Relaxed structures: P-6m2 NbN(10-12) on Fm-3m CaO(100)

5 cells of NbN(10-12) on 8 of CaO(100), with [4-2-2-3] along [011]; the film is strained by +3.5% and +2.8% in the plane and −1.3% along its normal. The learned potential PET-MAD placed the film on the substrate, for up to three pairs of terminations. DFT then relaxed up to 6 Å on each side of the interface, with the rest of the substrate held and the rest of the film rigid, and the same atoms of each slab alone.

The interface (64 Ca, 50 N, 50 Nb and 64 O atoms), relaxed in r2SCAN+rVV10:
228
Lattice="6.7783 0 0 0 13.5567 0 0 0 44.8" pbc="T T F"
Ca 1.696 1.692 7.044
Ca 5.085 1.692 7.044
Ca 1.696 5.081 7.044
Ca 5.085 5.081 7.044
Ca 1.696 8.47 7.044
Ca 5.085 8.47 7.044
Ca 1.696 11.859 7.044
Ca 5.085 11.859 7.044
O -0.001 3.386 7.075
O 3.389 3.386 7.075
O -0.001 6.775 7.075
O 3.389 6.775 7.075
O -0.001 10.165 7.075
O 3.389 10.165 7.075
O -0.001 13.554 7.075
O 3.389 13.554 7.075
Ca 0.001 -0.001 9.41
Ca 3.39 -0.001 9.41
O 1.694 1.694 9.42
O 5.083 1.694 9.42
Ca 0.001 3.388 9.41
Ca 3.39 3.388 9.41
O 1.694 5.084 9.42
O 5.083 5.084 9.42
Ca 0.001 6.777 9.41
Ca 3.39 6.777 9.41
O 1.694 8.473 9.42
O 5.083 8.473 9.42
Ca 0.001 10.166 9.41
Ca 3.39 10.166 9.41
O 1.694 11.862 9.42
O 5.083 11.862 9.42
O 0 0 11.802
O 3.389 0 11.802
Ca 1.695 1.695 11.802
Ca 5.084 1.695 11.802
O 0 3.389 11.802
O 3.389 3.389 11.802
Ca 1.695 5.084 11.802
Ca 5.084 5.084 11.802
O 0 6.778 11.802
O 3.389 6.778 11.802
Ca 1.695 8.473 11.802
Ca 5.084 8.473 11.802
O 0 10.167 11.802
O 3.389 10.167 11.802
Ca 1.695 11.862 11.802
Ca 5.084 11.862 11.802
Ca 0 0 14.199
Ca 3.389 0 14.199
O 1.695 1.695 14.199
O 5.084 1.695 14.199
Ca 0 3.389 14.199
Ca 3.389 3.389 14.199
O 1.695 5.084 14.199
O 5.084 5.084 14.199
Ca 0 6.778 14.199
Ca 3.389 6.778 14.199
O 1.695 8.473 14.199
O 5.084 8.473 14.199
Ca 0 10.167 14.199
Ca 3.389 10.167 14.199
O 1.695 11.862 14.199
O 5.084 11.862 14.199
O 0 0 16.595
O 3.389 0 16.595
Ca 1.695 1.695 16.595
Ca 5.084 1.695 16.595
O 0 3.389 16.595
O 3.389 3.389 16.595
Ca 1.695 5.084 16.595
Ca 5.084 5.084 16.595
O 0 6.778 16.595
O 3.389 6.778 16.595
Ca 1.695 8.473 16.595
Ca 5.084 8.473 16.595
O 0 10.167 16.595
O 3.389 10.167 16.595
Ca 1.695 11.862 16.595
Ca 5.084 11.862 16.595
Ca 0 0 18.992
Ca 3.389 0 18.992
O 1.695 1.695 18.992
O 5.084 1.695 18.992
Ca 0 3.389 18.992
Ca 3.389 3.389 18.992
O 1.695 5.084 18.992
O 5.084 5.084 18.992
Ca 0 6.778 18.992
Ca 3.389 6.778 18.992
O 1.695 8.473 18.992
O 5.084 8.473 18.992
Ca 0 10.167 18.992
Ca 3.389 10.167 18.992
O 1.695 11.862 18.992
O 5.084 11.862 18.992
O 3.401 6.775 21.186
Ca 1.615 11.89 21.249
O 6.75 3.421 21.284
Ca 5.083 5.068 21.276
Ca 1.698 8.405 21.3
O 6.77 13.553 21.324
Ca 5.147 1.736 21.354
O 3.501 3.423 21.416
Ca 5.029 8.414 21.442
O 0.051 10.125 21.401
O 3.256 10.205 21.395
Ca 1.658 1.776 21.467
Ca 1.806 5.069 21.463
Ca 5.139 11.859 21.483
O 3.377 13.533 21.5
O 6.776 6.741 21.561
O 2.042 1.882 23.641
O 4.516 8.445 23.621
Ca 3.243 10.226 23.66
Ca 3.294 0.116 23.788
O 2.108 5.511 23.751
Ca 0.102 6.271 23.827
O 4.891 11.719 23.762
Ca 3.361 3.697 24.195
Ca 6.061 9.684 24.577
O 5.909 4.387 24.771
O 4.993 1.39 24.888
Ca 3.253 7.14 24.918
Ca 0.536 2.437 25.102
O 1.202 8.492 25.128
Ca 6.22 12.894 25.088
O 2.328 11.519 25.235
N 2.607 2.829 26.408
N 5.302 8.277 26.446
N 1.157 0.181 26.457
N 3.903 5.574 26.468
N 6.62 11.001 26.461
Nb 4.358 1.869 26.713
Nb 5.704 4.76 26.68
Nb 0.306 7.442 26.81
Nb 1.656 10.091 26.771
Nb 2.883 12.717 26.788
N 6.366 2.653 27.546
N 0.874 5.422 27.624
N 4.97 13.46 27.585
N 2.287 8.095 27.654
N 3.578 10.782 27.667
Nb 1.661 1.619 27.916
Nb 3.005 4.332 27.873
Nb 4.372 7.045 27.929
Nb 5.682 9.769 27.902
Nb 0.265 12.466 27.956
N 3.667 2.3 28.812
N 5.005 5.017 28.825
N 6.377 7.739 28.826
N 0.945 10.43 28.801
N 2.296 13.139 28.819
Nb 5.669 1.302 29.167
Nb 0.24 4.01 29.153
Nb 1.609 6.716 29.195
Nb 2.951 9.426 29.198
Nb 4.3 12.146 29.191
N 0.915 1.982 30.013
N 2.274 4.686 30
N 3.633 7.4 30.034
N 4.983 10.116 30.019
N 6.33 12.83 30.029
Nb 2.934 0.982 30.423
Nb 4.284 3.685 30.412
Nb 5.637 6.387 30.426
Nb 0.213 9.108 30.422
Nb 1.568 11.82 30.429
N 4.948 1.66 31.247
N 6.306 4.367 31.244
N 0.88 7.079 31.254
N 2.233 9.793 31.257
N 3.591 12.505 31.255
Nb 0.2 0.643 31.652
Nb 1.556 3.354 31.652
Nb 2.912 6.066 31.652
Nb 4.267 8.777 31.652
Nb 5.623 11.488 31.652
N 2.214 1.331 32.477
N 3.569 4.042 32.477
N 4.925 6.753 32.477
N 6.281 9.465 32.477
N 0.858 12.176 32.477
Nb 4.235 0.319 32.884
Nb 5.591 3.031 32.884
Nb 0.168 5.742 32.884
Nb 1.524 8.454 32.884
Nb 2.88 11.165 32.884
N 6.247 1.008 33.687
N 0.824 3.719 33.687
N 2.18 6.431 33.687
N 3.536 9.142 33.687
N 4.891 11.854 33.687
Nb 2.877 2.693 34.145
Nb 4.233 5.404 34.145
Nb 5.589 8.115 34.145
Nb 0.166 10.827 34.145
Nb 1.522 13.538 34.145
N 3.509 0.681 34.961
N 4.865 3.393 34.961
N 6.221 6.104 34.961
N 0.798 8.815 34.961
N 2.154 11.527 34.961
Nb 0.131 2.372 35.342
Nb 1.487 5.084 35.342
Nb 2.842 7.795 35.342
Nb 4.198 10.506 35.342
Nb 5.554 13.218 35.342
N 0.789 0.347 36.159
N 2.145 3.059 36.159
N 3.501 5.77 36.159
N 4.856 8.481 36.159
N 6.212 11.193 36.159
Nb 4.222 2.021 36.675
Nb 5.577 4.733 36.675
Nb 0.155 7.444 36.675
Nb 1.51 10.155 36.675
Nb 2.866 12.867 36.675
N 4.821 0.03 37.314
N 6.177 2.742 37.314
N 0.754 5.453 37.314
N 2.11 8.164 37.314
N 3.466 10.876 37.314
Nb 1.192 1.846 37.768
Nb 2.548 4.557 37.768
Nb 3.904 7.268 37.768
Nb 5.259 9.98 37.768
Nb 6.615 12.691 37.768

The strained slab of P-6m2 NbN(10-12) alone (50 N and 50 Nb atoms), relaxed in r2SCAN+rVV10:
100
Lattice="6.7783 0 0 0 13.5567 0 0 0 25.6" pbc="T T F"
N 1.306 0.086 7.145
N 2.662 2.797 7.145
N 4.018 5.508 7.145
N 5.373 8.22 7.145
N 6.729 10.931 7.145
Nb 4.325 1.966 7.486
Nb 5.68 4.677 7.486
Nb 0.258 7.389 7.486
Nb 1.613 10.1 7.486
Nb 2.969 12.811 7.486
N 6.322 2.662 8.348
N 0.899 5.373 8.348
N 2.255 8.085 8.348
N 3.611 10.796 8.348
N 4.966 13.507 8.348
Nb 1.606 1.631 8.556
Nb 2.962 4.343 8.556
Nb 4.318 7.054 8.556
Nb 5.673 9.765 8.556
Nb 0.251 12.477 8.556
N 3.665 2.297 9.494
N 5.021 5.008 9.494
N 6.377 7.719 9.494
N 0.954 10.431 9.494
N 2.309 13.142 9.494
Nb 5.674 1.292 9.877
Nb 0.251 4.004 9.877
Nb 1.607 6.715 9.877
Nb 2.962 9.426 9.877
Nb 4.318 12.138 9.877
N 0.928 1.971 10.691
N 2.284 4.682 10.691
N 3.639 7.393 10.691
N 4.995 10.105 10.691
N 6.351 12.816 10.691
Nb 2.926 0.972 11.094
Nb 4.282 3.683 11.094
Nb 5.638 6.394 11.094
Nb 0.215 9.106 11.094
Nb 1.571 11.817 11.094
N 4.949 1.654 11.933
N 6.305 4.365 11.933
N 0.882 7.077 11.933
N 2.238 9.788 11.933
N 3.593 12.499 11.933
Nb 0.206 0.637 12.33
Nb 1.562 3.348 12.33
Nb 2.917 6.059 12.33
Nb 4.273 8.771 12.33
Nb 5.629 11.482 12.33
N 2.219 1.325 13.155
N 3.575 4.036 13.155
N 4.931 6.747 13.155
N 6.286 9.459 13.155
N 0.864 12.17 13.155
Nb 4.241 0.313 13.562
Nb 5.597 3.025 13.562
Nb 0.174 5.736 13.562
Nb 1.53 8.447 13.562
Nb 2.885 11.159 13.562
N 6.253 1.002 14.364
N 0.83 3.713 14.364
N 2.186 6.425 14.364
N 3.541 9.136 14.364
N 4.897 11.847 14.364
Nb 2.883 2.687 14.823
Nb 4.239 5.398 14.823
Nb 5.594 8.109 14.823
Nb 0.172 10.82 14.823
Nb 1.527 13.532 14.823
N 3.515 0.675 15.639
N 4.871 3.387 15.639
N 6.226 6.098 15.639
N 0.804 8.809 15.639
N 2.159 11.521 15.639
Nb 0.137 2.366 16.02
Nb 1.492 5.078 16.02
Nb 2.848 7.789 16.02
Nb 4.204 10.5 16.02
Nb 5.559 13.212 16.02
N 0.795 0.341 16.837
N 2.151 3.053 16.837
N 3.506 5.764 16.837
N 4.862 8.475 16.837
N 6.218 11.187 16.837
Nb 4.227 2.015 17.353
Nb 5.583 4.727 17.353
Nb 0.16 7.438 17.353
Nb 1.516 10.149 17.353
Nb 2.872 12.861 17.353
N 4.827 0.024 17.992
N 6.183 2.736 17.992
N 0.76 5.447 17.992
N 2.115 8.158 17.992
N 3.471 10.87 17.992
Nb 1.198 1.84 18.446
Nb 2.553 4.551 18.446
Nb 3.909 7.262 18.446
Nb 5.265 9.974 18.446
Nb 6.62 12.685 18.446

The strained slab of P-6m2 NbN(10-12) alone (50 N and 50 Nb atoms), relaxed in r2SCAN+rVV10:
100
Lattice="6.7783 0 0 0 13.5567 0 0 0 25.6" pbc="T T F"
Nb 0.394 0.58 6.984
Nb 1.748 3.289 6.984
Nb 3.104 6.001 6.984
Nb 4.46 8.713 6.984
Nb 5.815 11.423 6.984
N 2.402 1.267 7.779
N 3.758 3.978 7.779
N 5.113 6.689 7.779
N 6.468 9.401 7.779
N 1.046 12.112 7.779
Nb 4.436 0.249 8.052
Nb 5.792 2.961 8.052
Nb 0.369 5.672 8.052
Nb 1.725 8.384 8.052
Nb 3.08 11.095 8.052
N 6.488 0.919 8.912
N 1.065 3.63 8.912
N 2.421 6.342 8.912
N 3.777 9.053 8.912
N 5.133 11.764 8.912
Nb 3.082 2.622 9.332
Nb 4.438 5.333 9.332
Nb 5.793 8.044 9.332
Nb 0.37 10.756 9.332
Nb 1.726 13.467 9.332
N 3.761 0.587 10.148
N 5.116 3.299 10.148
N 6.472 6.01 10.148
N 1.049 8.721 10.148
N 2.405 11.433 10.148
Nb 0.328 2.304 10.556
Nb 1.684 5.015 10.556
Nb 3.039 7.727 10.556
Nb 4.395 10.438 10.556
Nb 5.751 13.149 10.556
N 0.995 0.275 11.382
N 2.351 2.987 11.382
N 3.707 5.698 11.382
N 5.062 8.409 11.382
N 6.418 11.121 11.382
Nb 4.391 1.967 11.798
Nb 5.747 4.678 11.798
Nb 0.324 7.389 11.798
Nb 1.68 10.101 11.798
Nb 3.035 12.812 11.798
N 6.405 2.655 12.617
N 0.982 5.366 12.617
N 2.338 8.077 12.617
N 3.693 10.789 12.617
N 5.049 13.5 12.617
Nb 1.654 1.641 13.027
Nb 3.01 4.352 13.027
Nb 4.365 7.064 13.027
Nb 5.721 9.775 13.027
Nb 0.298 12.486 13.027
N 3.654 2.335 13.818
N 5.009 5.047 13.818
N 6.365 7.758 13.818
N 0.942 10.47 13.818
N 2.298 13.181 13.818
Nb 5.711 1.306 14.277
Nb 0.289 4.018 14.277
Nb 1.644 6.729 14.277
Nb 3 9.44 14.277
Nb 4.356 12.151 14.277
N 0.935 1.999 15.12
N 2.29 4.711 15.12
N 3.646 7.422 15.12
N 5.002 10.134 15.12
N 6.357 12.845 15.12
Nb 2.947 0.994 15.469
Nb 4.303 3.705 15.469
Nb 5.659 6.416 15.469
Nb 0.236 9.128 15.469
Nb 1.592 11.839 15.469
N 4.938 1.691 16.213
N 6.294 4.402 16.213
N 0.871 7.113 16.213
N 2.227 9.825 16.213
N 3.582 12.536 16.213
Nb 0.299 0.626 16.859
Nb 1.654 3.338 16.859
Nb 3.01 6.049 16.859
Nb 4.366 8.761 16.859
Nb 5.721 11.472 16.859
N 2.276 1.333 17.449
N 3.631 4.044 17.449
N 4.987 6.755 17.449
N 6.343 9.467 17.449
N 0.92 12.178 17.449
Nb 4.226 0.356 17.918
Nb 5.581 3.067 17.918
Nb 0.159 5.779 17.918
Nb 1.514 8.49 17.918
Nb 2.87 11.201 17.918
N 5.805 1.26 18.618
N 0.383 3.972 18.618
N 1.738 6.683 18.618
N 3.094 9.394 18.618
N 4.449 12.106 18.618
